Relaxed point defects in GeGa2Se2Si (R-3m)

Each is one defect in a periodic cell, named by the atoms that it adds and removes. Nearby atoms may have rearranged, and its site needn't be the most stable one. Unless it was free, the lattice is the bulk crystal's, which may come from another functional.

Ga in place of one Se atom (Ga29Ge14Se27Si14, charge -3), loosely relaxed in r2SCAN+rVV10:
84
Lattice="-7.6657 -6.6387 0 1.9164 -9.9581 0 -3.8329 -2.2129 22.2724" pbc="T T T"
Ge -3.853 -11.045 0.425
Ge -0.018 -4.384 0.449
Ge -1.923 -7.737 0.453
Ge -3.865 -4.419 0.452
Ge -5.763 -14.361 0.575
Ge -0.023 -11.047 0.601
Ge -5.766 -7.729 0.579
Ga -3.849 -11.052 2.843
Ga -1.922 -7.73 2.886
Ga -3.853 -4.456 2.887
Ga -0.037 -4.411 2.881
Ga -5.73 -14.604 3.064
Ga 0.165 -10.933 3.1
Ga -5.981 -7.638 3.071
Se -0.037 -6.587 3.944
Se -3.79 -13.211 3.954
Se -5.764 -10.029 3.956
Se -2.015 -9.918 3.965
Se -3.824 -6.661 3.967
Se -1.975 -3.36 3.962
Ga -7.684 -6.611 4.496
Se -5.731 -14.401 7.12
Se -5.744 -7.74 7.148
Se -3.823 -11.065 7.2
Se 0.014 -11.056 7.153
Se -7.64 -11.045 7.222
Se -1.903 -7.73 7.222
Se -3.815 -4.419 7.23
Ga -7.625 -13.27 8.309
Ga -3.857 -13.278 8.307
Ga -1.908 -9.958 8.307
Ga -5.721 -9.926 8.318
Ga -7.662 -6.635 8.252
Ga -3.838 -6.645 8.313
Ga -1.91 -3.302 8.321
Si -7.666 -13.28 10.714
Si -3.834 -13.283 10.711
Si -5.747 -9.964 10.719
Si -1.917 -9.958 10.705
Si -7.667 -6.646 10.672
Si -3.833 -6.634 10.71
Si -1.91 -3.326 10.715
Si -7.669 -15.495 11.484
Si -5.761 -12.173 11.502
Si -1.925 -12.172 11.487
Si -7.67 -8.847 11.491
Si -3.841 -8.848 11.494
Si -5.767 -5.535 11.483
Si -1.921 -5.532 11.494
Ga -7.672 -15.51 13.877
Ga -5.761 -12.188 13.893
Ga -1.927 -12.184 13.883
Ga -7.666 -8.854 13.885
Ga -3.84 -8.859 13.886
Ga -1.926 -5.555 13.891
Ga -5.771 -5.541 13.879
Se -5.779 -14.403 15.014
Se -7.681 -11.065 15.005
Se -3.847 -11.07 15.001
Se -9.593 -7.758 15.007
Se -1.929 -7.773 15.015
Se -5.755 -7.749 15.014
Se -3.866 -4.436 15.005
Se -7.669 -15.486 18.306
Se -5.739 -12.157 18.299
Se -1.914 -12.152 18.282
Se -9.592 -12.145 18.3
Se -3.834 -8.852 18.3
Se -7.668 -8.829 18.284
Se -5.736 -5.519 18.299
Ga -9.593 -14.368 19.44
Ga -5.748 -14.369 19.441
Ga -7.671 -11.039 19.431
Ga -5.753 -7.733 19.43
Ga -3.824 -11.061 19.465
Ga -9.596 -7.74 19.455
Ga -3.841 -4.387 19.458
Ge -7.696 -11.029 21.849
Ge -5.752 -7.735 21.846
Ge -9.599 -14.401 21.857
Ge -5.724 -14.362 21.863
Ge -3.805 -11.075 21.89
Ge -9.62 -7.754 21.876
Ge -3.844 -4.367 21.881

Ge in place of one Ga atom (Ga27Ge15Se28Si14, charge -1), relaxed in r2SCAN+rVV10:
84
Lattice="-7.6657 -6.6387 0 1.9164 -9.9581 0 -3.8329 -2.2129 22.2724" pbc="T T T"
Ge -5.749 -14.389 0.427
Ge -3.825 -11.09 0.441
Ge 0.002 -11.084 0.448
Ge -1.932 -7.752 0.411
Ge -5.753 -7.739 0.415
Ge 0 -4.437 0.427
Ge -3.82 -4.468 0.555
Ga -5.834 -14.323 2.848
Ga -1.994 -7.761 2.83
Ga -5.772 -7.699 2.835
Ga -3.856 -11.065 2.871
Ga 0.072 -11.073 2.878
Ga 0.05 -4.409 2.852
Ge -3.869 -4.256 3.176
Se -1.899 -10.004 3.938
Se -5.716 -9.896 3.943
Se -0.128 -6.635 3.934
Se -3.869 -6.746 4.023
Se -7.665 -6.554 3.96
Se -1.602 -3.205 4.123
Se -4.239 -13.102 4.168
Se -5.745 -14.385 7.249
Se -7.645 -11.066 7.238
Se 0.011 -11.053 7.241
Se -3.815 -11.047 7.242
Se -5.749 -7.737 7.243
Se -1.906 -7.74 7.243
Se -3.825 -4.415 7.223
Ga -3.832 -13.263 8.342
Ga -3.834 -6.627 8.342
Ga -1.909 -3.314 8.339
Ga -7.665 -13.27 8.358
Ga -5.744 -9.949 8.352
Ga -1.908 -9.95 8.362
Ga -7.667 -6.63 8.366
Si -7.661 -13.283 10.748
Si -3.828 -13.281 10.737
Si -5.746 -9.96 10.744
Si -3.828 -6.643 10.736
Si -1.911 -3.323 10.734
Si -1.911 -9.958 10.752
Si -7.661 -6.646 10.755
Si -7.669 -15.49 11.525
Si -5.753 -12.171 11.513
Si -1.92 -12.172 11.511
Si -7.673 -8.856 11.521
Si -3.839 -8.85 11.519
Si -5.751 -5.532 11.515
Si -1.922 -5.531 11.512
Ga -7.666 -15.5 13.913
Ga -5.749 -12.186 13.903
Ga -1.92 -12.184 13.902
Ga -7.673 -8.865 13.91
Ga -3.838 -8.859 13.909
Ga -5.748 -5.544 13.905
Ga -1.918 -5.546 13.903
Se -5.754 -14.393 15.024
Se -7.674 -11.079 15.02
Se -3.842 -11.073 15.016
Se -9.596 -7.756 15.023
Se -5.763 -7.753 15.023
Se -1.926 -7.755 15.024
Se -3.839 -4.436 15.021
Se -7.63 -15.494 18.27
Se -9.574 -12.186 18.259
Se -5.736 -12.194 18.289
Se -1.917 -12.189 18.262
Se -7.655 -8.869 18.274
Se -3.792 -8.881 18.258
Se -5.736 -5.551 18.273
Ga -9.562 -14.398 19.383
Ga -5.73 -14.413 19.435
Ga -7.666 -11.082 19.391
Ga -3.826 -11.082 19.403
Ga -9.58 -7.753 19.396
Ga -5.728 -7.771 19.391
Ga -3.829 -4.439 19.388
Ge -9.57 -14.397 21.803
Ge -7.664 -11.096 21.81
Ge -3.825 -11.088 21.827
Ge -9.545 -7.738 21.817
Ge -5.753 -7.75 21.81
Ge -3.821 -4.44 21.809
Ge -5.729 -14.449 21.856

Ge in place of one Se atom (Ga28Ge15Se27Si14, charge -2), relaxed in r2SCAN+rVV10:
84
Lattice="-7.6657 -6.6387 0 1.9164 -9.9581 0 -3.8329 -2.2129 22.2724" pbc="T T T"
Ge -3.847 -11.058 0.421
Ge -1.919 -7.748 0.439
Ge -3.857 -4.432 0.44
Ge -0.014 -4.405 0.438
Ge -5.76 -14.371 0.541
Ge -0.024 -11.066 0.541
Ge -5.758 -7.745 0.525
Ga -3.844 -11.068 2.84
Ga -1.928 -7.739 2.867
Ga -3.845 -4.449 2.87
Ga -0.029 -4.428 2.866
Ga -5.742 -14.591 3.002
Ga 0.148 -10.965 3.005
Ga -5.945 -7.659 2.984
Se -3.815 -13.245 3.946
Se -5.763 -10.009 3.938
Se -1.982 -9.941 3.945
Se -3.839 -6.661 3.95
Se -0.028 -6.613 3.941
Se -1.96 -3.349 3.952
Ge -7.685 -6.646 4.36
Se -5.744 -14.369 7.211
Se -7.659 -11.053 7.235
Se -3.826 -11.063 7.227
Se 0.002 -11.067 7.209
Se -5.729 -7.75 7.217
Se -1.903 -7.74 7.235
Se -3.83 -4.426 7.236
Ga -7.658 -13.262 8.34
Ga -3.843 -13.27 8.339
Ga -1.912 -9.959 8.336
Ga -5.741 -9.95 8.342
Ga -7.663 -6.633 8.296
Ga -3.829 -6.64 8.342
Ga -1.926 -3.311 8.34
Si -7.663 -13.278 10.735
Si -3.829 -13.278 10.734
Si -5.746 -9.961 10.736
Si -1.913 -9.959 10.731
Si -7.663 -6.642 10.703
Si -3.829 -6.639 10.735
Si -1.914 -3.323 10.733
Si -7.667 -15.491 11.502
Si -5.755 -12.17 11.513
Si -1.922 -12.168 11.51
Si -7.672 -8.846 11.502
Si -3.838 -8.85 11.512
Si -5.76 -5.533 11.5
Si -1.922 -5.53 11.513
Ga -7.666 -15.501 13.895
Ga -5.752 -12.178 13.903
Ga -1.921 -12.178 13.901
Ga -7.668 -8.853 13.894
Ga -3.838 -8.856 13.901
Ga -5.759 -5.539 13.893
Ga -1.918 -5.543 13.902
Se -5.764 -14.389 15.018
Se -7.676 -11.063 15.014
Se -3.844 -11.066 15.017
Se -9.592 -7.751 15.016
Se -1.924 -7.755 15.017
Se -5.76 -7.745 15.017
Se -3.849 -4.434 15.012
Se -7.665 -15.493 18.291
Se -9.582 -12.165 18.29
Se -5.734 -12.171 18.291
Se -1.907 -12.164 18.28
Se -3.827 -8.859 18.286
Se -7.665 -8.843 18.28
Se -5.736 -5.53 18.286
Ga -9.588 -14.382 19.428
Ga -5.747 -14.384 19.427
Ga -7.664 -11.055 19.417
Ga -3.823 -11.066 19.446
Ga -9.587 -7.744 19.441
Ga -5.749 -7.743 19.415
Ga -3.834 -4.408 19.439
Ge -9.591 -14.407 21.844
Ge -5.733 -14.383 21.844
Ge -7.682 -11.05 21.833
Ge -5.749 -7.747 21.832
Ge -3.805 -11.083 21.867
Ge -9.61 -7.76 21.859
Ge -3.84 -4.395 21.857

Ge in place of one Se atom (Ga28Ge15Se27Si14, charge -1, atomic moments summing to 0.5 μB), relaxed in r2SCAN+rVV10:
84
Lattice="-7.6657 -6.6387 0 1.9164 -9.9581 0 -3.8329 -2.2129 22.2724" pbc="T T T"
Ge -3.847 -11.061 0.438
Ge -5.758 -14.367 0.534
Ge -0.023 -11.068 0.539
Ge -5.75 -7.752 0.519
Ge -1.922 -7.742 0.463
Ge -3.856 -4.431 0.462
Ge -0.019 -4.408 0.465
Ga -3.842 -11.066 2.853
Ga -1.913 -7.74 2.888
Ga -3.855 -4.465 2.888
Ga -0.035 -4.414 2.888
Ga -5.745 -14.417 2.994
Ga 0.004 -11.05 3.001
Ga -5.801 -7.745 2.975
Se -3.8 -13.231 3.987
Se -5.756 -10.026 3.981
Se -1.998 -9.936 3.989
Se -3.815 -6.665 3.998
Ge -7.684 -6.642 3.997
Se -0.038 -6.591 3.99
Se -1.977 -3.365 3.996
Se -5.744 -14.377 7.207
Se -7.658 -11.058 7.211
Se -3.824 -11.06 7.211
Se 0.008 -11.063 7.205
Se -5.739 -7.743 7.21
Se -1.908 -7.742 7.212
Se -3.828 -4.421 7.212
Ga -7.668 -13.267 8.322
Ga -3.834 -13.268 8.323
Ga -5.746 -9.955 8.325
Ga -1.914 -9.952 8.322
Ga -7.666 -6.633 8.316
Ga -3.83 -6.63 8.322
Ga -1.917 -3.316 8.322
Si -7.661 -13.279 10.718
Si -3.832 -13.28 10.719
Si -5.746 -9.957 10.721
Si -1.91 -9.96 10.718
Si -7.662 -6.641 10.714
Si -3.831 -6.642 10.718
Si -1.914 -3.319 10.718
Si -7.669 -15.488 11.499
Si -5.755 -12.168 11.499
Si -1.924 -12.17 11.498
Si -3.836 -8.851 11.498
Si -7.672 -8.849 11.499
Si -5.756 -5.532 11.497
Si -1.923 -5.531 11.493
Ga -7.67 -15.496 13.894
Ga -5.749 -12.178 13.894
Ga -1.922 -12.181 13.893
Ga -7.671 -8.857 13.894
Ga -3.836 -8.854 13.893
Ga -5.753 -5.538 13.892
Ga -1.916 -5.544 13.889
Se -5.76 -14.389 15.012
Se -7.676 -11.07 15.008
Se -3.842 -11.065 15.01
Se -9.596 -7.75 15.01
Se -1.926 -7.75 15.015
Se -5.76 -7.748 15.011
Se -3.84 -4.434 15.008
Se -7.665 -15.494 18.319
Se -9.583 -12.162 18.311
Se -5.732 -12.17 18.315
Se -1.911 -12.166 18.304
Se -3.829 -8.861 18.313
Se -7.667 -8.844 18.306
Se -5.734 -5.53 18.309
Ga -9.59 -14.377 19.438
Ga -5.745 -14.385 19.438
Ga -7.662 -11.058 19.429
Ga -5.751 -7.743 19.432
Ga -3.823 -11.068 19.463
Ga -9.593 -7.748 19.455
Ga -3.835 -4.408 19.452
Ge -7.667 -11.057 21.844
Ge -5.751 -7.746 21.85
Ge -9.596 -14.395 21.854
Ge -5.738 -14.388 21.856
Ge -3.813 -11.078 21.891
Ge -9.605 -7.761 21.878
Ge -3.838 -4.404 21.877

Si in place of one Se atom (Ga28Ge14Se27Si15, charge -2), relaxed in r2SCAN+rVV10:
84
Lattice="-7.6657 -6.6387 0 1.9164 -9.9581 0 -3.8329 -2.2129 22.2724" pbc="T T T"
Ge -3.848 -11.063 0.427
Ge -1.921 -7.753 0.446
Ge -3.86 -4.435 0.447
Ge -0.012 -4.411 0.443
Ge -0.022 -11.071 0.548
Ge -5.761 -7.747 0.54
Ge -5.762 -14.379 0.551
Ga -3.844 -11.075 2.845
Ga -1.928 -7.748 2.876
Ga -3.844 -4.451 2.878
Ga -0.023 -4.439 2.872
Ga -5.745 -14.605 3.011
Ga 0.157 -10.969 3.01
Ga -5.955 -7.658 2.999
Se -5.762 -10.01 3.945
Se -3.82 -13.253 3.953
Se -1.977 -9.951 3.951
Se -3.84 -6.665 3.956
Se -0.027 -6.624 3.951
Se -1.952 -3.354 3.957
Si -7.691 -6.651 4.291
Se -5.744 -14.364 7.208
Se -7.658 -11.051 7.232
Se -3.825 -11.062 7.223
Se 0.003 -11.064 7.198
Se -5.726 -7.751 7.214
Se -1.902 -7.738 7.23
Se -3.829 -4.424 7.233
Ga -7.659 -13.26 8.336
Ga -3.842 -13.268 8.335
Ga -1.91 -9.958 8.33
Ga -5.74 -9.949 8.34
Ga -7.662 -6.631 8.285
Ga -3.828 -6.639 8.337
Ga -1.925 -3.307 8.334
Si -7.661 -13.277 10.731
Si -3.829 -13.277 10.73
Si -5.745 -9.959 10.734
Si -1.912 -9.958 10.726
Si -7.662 -6.641 10.695
Si -3.828 -6.638 10.731
Si -1.913 -3.32 10.729
Si -7.666 -15.491 11.499
Si -5.755 -12.168 11.511
Si -1.922 -12.167 11.508
Si -7.672 -8.844 11.5
Si -3.836 -8.848 11.509
Si -5.76 -5.532 11.496
Si -1.92 -5.529 11.508
Ga -7.664 -15.5 13.892
Ga -5.752 -12.177 13.901
Ga -1.921 -12.178 13.899
Ga -7.668 -8.851 13.893
Ga -3.837 -8.854 13.899
Ga -5.76 -5.538 13.89
Ga -1.917 -5.543 13.899
Se -5.763 -14.388 15.018
Se -7.676 -11.062 15.012
Se -3.843 -11.065 15.015
Se -1.922 -7.754 15.015
Se -9.592 -7.749 15.015
Se -5.759 -7.744 15.016
Se -3.848 -4.434 15.009
Se -7.665 -15.496 18.299
Se -9.582 -12.17 18.297
Se -5.737 -12.175 18.3
Se -1.909 -12.169 18.287
Se -3.83 -8.861 18.293
Se -7.666 -8.848 18.288
Se -5.735 -5.534 18.292
Ga -9.59 -14.386 19.435
Ga -5.745 -14.388 19.433
Ga -7.667 -11.059 19.428
Ga -9.589 -7.749 19.447
Ga -5.751 -7.746 19.424
Ga -3.834 -4.413 19.446
Ga -3.825 -11.069 19.451
Ge -7.686 -11.053 21.843
Ge -5.751 -7.751 21.84
Ge -9.59 -14.416 21.852
Ge -5.733 -14.387 21.85
Ge -3.807 -11.088 21.874
Ge -9.613 -7.765 21.866
Ge -3.838 -4.4 21.865

Si in place of one Se atom (Ga28Ge14Se27Si15, charge -1, atomic moments summing to 0.4 μB), relaxed in r2SCAN+rVV10:
84
Lattice="-7.6657 -6.6387 0 1.9164 -9.9581 0 -3.8329 -2.2129 22.2724" pbc="T T T"
Ge -3.847 -11.065 0.446
Ge -5.757 -14.37 0.541
Ge -0.023 -11.075 0.545
Ge -5.752 -7.755 0.528
Ge -1.921 -7.747 0.467
Ge -3.857 -4.436 0.468
Ge -0.018 -4.414 0.467
Ga -3.845 -11.072 2.862
Ga -1.919 -7.747 2.891
Ga -3.853 -4.464 2.894
Ga -0.03 -4.422 2.891
Ga -5.749 -14.441 2.999
Ga 0.017 -11.045 3.004
Ga -5.815 -7.739 2.982
Si -7.686 -6.647 3.945
Se -3.809 -13.242 3.993
Se -5.759 -10.022 3.988
Se -1.993 -9.946 3.995
Se -3.82 -6.666 4.003
Se -0.038 -6.602 3.992
Se -1.97 -3.364 3.999
Se -5.743 -14.378 7.205
Se -7.656 -11.058 7.209
Se -3.823 -11.06 7.21
Se 0.01 -11.061 7.204
Se -5.74 -7.743 7.208
Se -1.908 -7.741 7.21
Se -3.827 -4.42 7.21
Ga -7.668 -13.267 8.32
Ga -3.833 -13.269 8.32
Ga -5.746 -9.955 8.323
Ga -1.913 -9.95 8.32
Ga -7.664 -6.632 8.315
Ga -3.83 -6.629 8.32
Ga -1.916 -3.315 8.319
Si -7.66 -13.278 10.716
Si -3.831 -13.279 10.716
Si -5.745 -9.956 10.719
Si -1.908 -9.96 10.716
Si -7.662 -6.641 10.713
Si -3.831 -6.641 10.715
Si -1.913 -3.319 10.715
Si -7.669 -15.488 11.497
Si -5.754 -12.167 11.498
Si -1.923 -12.169 11.497
Si -7.672 -8.849 11.498
Si -3.835 -8.85 11.497
Si -5.756 -5.53 11.495
Si -1.922 -5.53 11.491
Ga -7.668 -15.496 13.893
Ga -5.747 -12.177 13.893
Ga -1.922 -12.18 13.892
Ga -7.669 -8.855 13.893
Ga -3.835 -8.854 13.891
Ga -5.753 -5.538 13.89
Ga -1.916 -5.543 13.888
Se -5.759 -14.387 15.011
Se -7.675 -11.069 15.006
Se -3.84 -11.065 15.01
Se -9.595 -7.75 15.009
Se -5.759 -7.747 15.011
Se -1.925 -7.75 15.012
Se -3.841 -4.434 15.007
Se -7.663 -15.496 18.326
Se -9.584 -12.167 18.317
Se -5.735 -12.169 18.321
Se -1.914 -12.171 18.307
Se -3.833 -8.868 18.316
Se -7.666 -8.848 18.309
Se -5.733 -5.534 18.31
Ga -9.594 -14.384 19.441
Ga -5.742 -14.386 19.442
Ga -7.666 -11.06 19.438
Ga -5.752 -7.746 19.437
Ga -3.823 -11.072 19.472
Ga -9.594 -7.753 19.457
Ga -3.836 -4.412 19.458
Ge -9.593 -14.4 21.858
Ge -5.74 -14.393 21.861
Ge -7.67 -11.061 21.853
Ge -3.811 -11.084 21.899
Ge -9.606 -7.765 21.88
Ge -5.752 -7.75 21.855
Ge -3.837 -4.409 21.881

Se in place of one Ga atom (Ga27Ge14Se29Si14, charge +1), loosely relaxed in r2SCAN+rVV10:
84
Lattice="-7.6657 -6.6387 0 1.9164 -9.9581 0 -3.8329 -2.2129 22.2724" pbc="T T T"
Ge -5.753 -14.386 0.457
Ge -3.838 -11.067 0.461
Ge 0.001 -11.066 0.461
Ge -5.753 -7.743 0.463
Ge -1.92 -7.741 0.46
Ge -3.836 -4.426 0.46
Ge -0.003 -4.428 0.464
Ga -5.751 -14.391 2.883
Ga -3.836 -11.071 2.886
Ga 0 -11.067 2.885
Ga -5.754 -7.746 2.887
Ga -1.921 -7.748 2.886
Ga -3.828 -4.43 2.884
Ga 0.001 -4.431 2.889
Se -3.842 -13.283 3.998
Se -5.756 -9.959 4.001
Se -1.926 -9.961 4.001
Se -7.677 -6.642 4.014
Se -3.841 -6.64 4
Se -0.005 -6.644 4.003
Se -1.923 -3.317 4.005
Se -5.686 -14.131 7.156
Se -0.232 -11.154 7.228
Se -3.838 -11.091 7.189
Se -7.676 -10.997 7.24
Se -5.448 -7.87 7.164
Se -1.797 -7.744 7.226
Se -3.836 -4.476 7.229
Se -7.772 -6.674 8.252
Ga -7.626 -13.201 8.36
Ga -3.765 -13.24 8.372
Ga -5.707 -9.994 8.352
Ga -2.013 -9.919 8.375
Ga -3.715 -6.673 8.357
Ga -1.971 -3.393 8.376
Si -7.655 -13.252 10.743
Si -3.824 -13.265 10.75
Si -5.734 -9.967 10.738
Si -7.699 -6.646 10.72
Si -3.802 -6.649 10.739
Si -1.948 -9.955 10.756
Si -1.936 -3.333 10.755
Si -5.752 -5.538 11.447
Si -7.7 -15.47 11.487
Si -5.749 -12.164 11.537
Si -1.925 -12.161 11.538
Si -7.677 -8.869 11.476
Si -3.854 -8.842 11.549
Si -1.917 -5.532 11.544
Ga -7.656 -15.515 13.896
Ga -5.737 -12.166 13.927
Ga -1.928 -12.172 13.927
Ga -3.841 -8.86 13.938
Ga -7.664 -8.826 13.892
Ga -5.791 -5.559 13.863
Ga -1.917 -5.543 13.925
Se -5.764 -14.392 15.007
Se -7.675 -11.041 15.001
Se -9.587 -7.756 15.026
Se -1.908 -7.76 15.016
Se -5.766 -7.733 15.025
Se -3.879 -4.451 14.983
Se -3.838 -11.063 15.058
Se -7.653 -15.489 18.289
Se -9.572 -12.167 18.29
Se -5.741 -12.17 18.29
Se -1.908 -12.173 18.286
Se -3.823 -8.851 18.289
Se -7.657 -8.849 18.289
Se -5.741 -5.532 18.287
Ga -9.579 -14.381 19.4
Ga -5.747 -14.381 19.406
Ga -7.661 -11.059 19.406
Ga -3.83 -11.064 19.403
Ga -9.582 -7.743 19.401
Ga -5.747 -7.741 19.402
Ga -3.832 -4.425 19.404
Ge -9.58 -14.384 21.827
Ge -5.745 -14.383 21.832
Ge -7.663 -11.063 21.833
Ge -3.832 -11.065 21.829
Ge -9.579 -7.744 21.825
Ge -5.746 -7.742 21.826
Ge -3.827 -4.428 21.829

Se in place of one Ga atom (Ga27Ge14Se29Si14, charge -1), loosely relaxed in r2SCAN+rVV10:
84
Lattice="-7.6657 -6.6387 0 1.9164 -9.9581 0 -3.8329 -2.2129 22.2724" pbc="T T T"
Ge -3.827 -4.421 0.437
Ge -5.748 -14.38 0.466
Ge -3.833 -11.058 0.455
Ge 0.001 -11.062 0.459
Ge -5.746 -7.742 0.471
Ge -1.918 -7.74 0.456
Ge -0.001 -4.423 0.458
Ga -5.741 -14.391 2.892
Ga -3.822 -11.063 2.878
Ga 0.006 -11.059 2.882
Ga -5.748 -7.746 2.9
Ga -1.915 -7.741 2.879
Ga -3.81 -4.427 2.854
Ga 0.014 -4.428 2.881
Se -3.809 -13.278 3.963
Se -5.747 -9.968 3.993
Se -1.916 -9.954 3.994
Se -7.674 -6.641 4.014
Se -3.829 -6.625 3.984
Se -0.005 -6.639 3.987
Se -1.912 -3.315 3.985
Se -5.603 -13.938 6.901
Se -5.482 -7.844 7.028
Se -1.755 -7.732 7.244
Se -7.645 -11.008 7.286
Se -3.766 -11.018 7.26
Se -3.782 -4.452 7.251
Se -0.103 -11.176 7.358
Ga -7.473 -13.31 8.299
Ga -3.803 -13.235 8.282
Ga -5.698 -9.848 8.286
Ga -3.806 -6.729 8.259
Ga -1.939 -9.896 8.382
Ga -1.907 -3.434 8.421
Se -6.236 -16.317 8.555
Si -7.637 -13.313 10.712
Si -3.842 -13.301 10.687
Si -5.741 -9.97 10.697
Si -3.839 -6.684 10.672
Si -1.924 -9.96 10.773
Si -7.78 -6.701 10.85
Si -1.936 -3.373 10.793
Si -5.787 -5.572 11.422
Si -5.753 -12.179 11.494
Si -1.946 -12.191 11.508
Si -7.676 -8.922 11.53
Si -3.86 -8.863 11.528
Si -1.927 -5.599 11.494
Si -7.721 -15.476 11.621
Ga -5.799 -5.567 13.83
Ga -5.752 -12.183 13.886
Ga -1.944 -12.19 13.894
Ga -7.688 -8.877 13.914
Ga -3.854 -8.858 13.918
Ga -1.934 -5.586 13.887
Ga -7.72 -15.48 13.988
Se -5.752 -14.391 15.026
Se -7.695 -11.101 15.016
Se -3.856 -11.076 15.033
Se -9.617 -7.778 15.041
Se -5.79 -7.747 15.023
Se -3.882 -4.467 14.968
Se -1.979 -7.745 15.105
Se -7.649 -15.489 18.301
Se -9.569 -12.166 18.297
Se -5.735 -12.163 18.296
Se -1.902 -12.172 18.295
Se -3.815 -8.853 18.298
Se -7.653 -8.848 18.291
Se -5.728 -5.525 18.296
Ga -9.573 -14.378 19.416
Ga -5.737 -14.375 19.412
Ga -7.659 -11.057 19.412
Ga -3.823 -11.063 19.419
Ga -9.576 -7.745 19.416
Ga -5.741 -7.74 19.404
Ga -3.821 -4.421 19.422
Ge -9.571 -14.388 21.838
Ge -5.738 -14.381 21.83
Ge -7.655 -11.065 21.833
Ge -3.82 -11.067 21.84
Ge -9.573 -7.75 21.838
Ge -5.733 -7.75 21.823
Ge -3.817 -4.427 21.842

Se in place of one Ga atom (Ga27Ge14Se29Si14, charge -3), relaxed in r2SCAN+rVV10:
84
Lattice="-7.6657 -6.6387 0 1.9164 -9.9581 0 -3.8329 -2.2129 22.2724" pbc="T T T"
Ge -5.732 -14.384 0.521
Ge -3.829 -11.067 0.484
Ge 0.009 -11.066 0.514
Ge -5.74 -7.748 0.511
Ge -1.909 -7.737 0.462
Ge -3.821 -4.431 0.471
Ge 0.016 -4.435 0.464
Ga -3.839 -11.066 2.91
Ga -1.924 -7.726 2.881
Ga -3.825 -4.433 2.896
Ga 0.017 -4.444 2.886
Ga -5.726 -14.389 2.96
Ga 0 -11.059 2.95
Ga -5.75 -7.748 2.951
Se -3.808 -13.267 4.035
Se -5.757 -9.976 4.026
Se -1.945 -9.926 3.989
Se -3.829 -6.634 4.021
Se -0.009 -6.643 4.008
Se -1.9 -3.351 3.982
Se -7.673 -6.644 4.064
Se -0.578 -11.404 6.613
Se -5.694 -14.081 6.949
Se -5.58 -7.793 7.084
Se -7.676 -10.967 7.283
Se -1.78 -7.712 7.271
Se -3.856 -4.517 7.302
Se -3.801 -10.95 7.388
Ga -3.883 -13.232 8.235
Ga -1.95 -3.144 8.22
Ga -7.508 -13.253 8.269
Ga -1.529 -9.951 8.319
Ga -5.745 -9.832 8.306
Ga -3.854 -6.737 8.288
Se -8.386 -6.863 8.828
Si -7.655 -13.262 10.697
Si -3.866 -13.259 10.669
Si -5.801 -9.899 10.726
Si -1.906 -9.92 10.718
Si -3.853 -6.641 10.697
Si -1.937 -3.252 10.654
Si -7.762 -6.62 10.953
Si -1.937 -5.487 11.411
Si -5.773 -12.126 11.485
Si -1.956 -12.142 11.461
Si -3.859 -8.841 11.492
Si -5.774 -5.504 11.477
Si -7.741 -15.416 11.636
Si -7.721 -8.854 11.597
Ga -1.946 -5.518 13.828
Ga -5.787 -12.16 13.879
Ga -1.952 -12.158 13.851
Ga -3.869 -8.844 13.885
Ga -5.775 -5.523 13.869
Ga -7.753 -15.435 13.991
Ga -7.721 -8.895 13.962
Se -5.77 -14.361 15.048
Se -3.871 -11.06 15.023
Se -5.798 -7.735 15.038
Se -3.859 -4.408 15.006
Se -7.72 -11.114 15.082
Se -9.654 -7.736 15.061
Se -2.02 -7.681 15.088
Se -7.625 -15.494 18.314
Se -9.564 -12.178 18.315
Se -5.72 -12.17 18.325
Se -1.891 -12.173 18.312
Se -7.648 -8.857 18.306
Se -3.8 -8.861 18.307
Se -5.714 -5.525 18.302
Ga -9.555 -14.393 19.427
Ga -5.717 -14.385 19.44
Ga -7.655 -11.067 19.436
Ga -3.808 -11.064 19.445
Ga -9.566 -7.748 19.438
Ga -5.73 -7.743 19.409
Ga -3.812 -4.423 19.442
Ge -9.556 -14.405 21.846
Ge -5.726 -7.749 21.827
Ge -5.725 -14.387 21.863
Ge -7.651 -11.072 21.857
Ge -3.799 -11.074 21.872
Ge -9.566 -7.758 21.863
Ge -3.812 -4.428 21.867
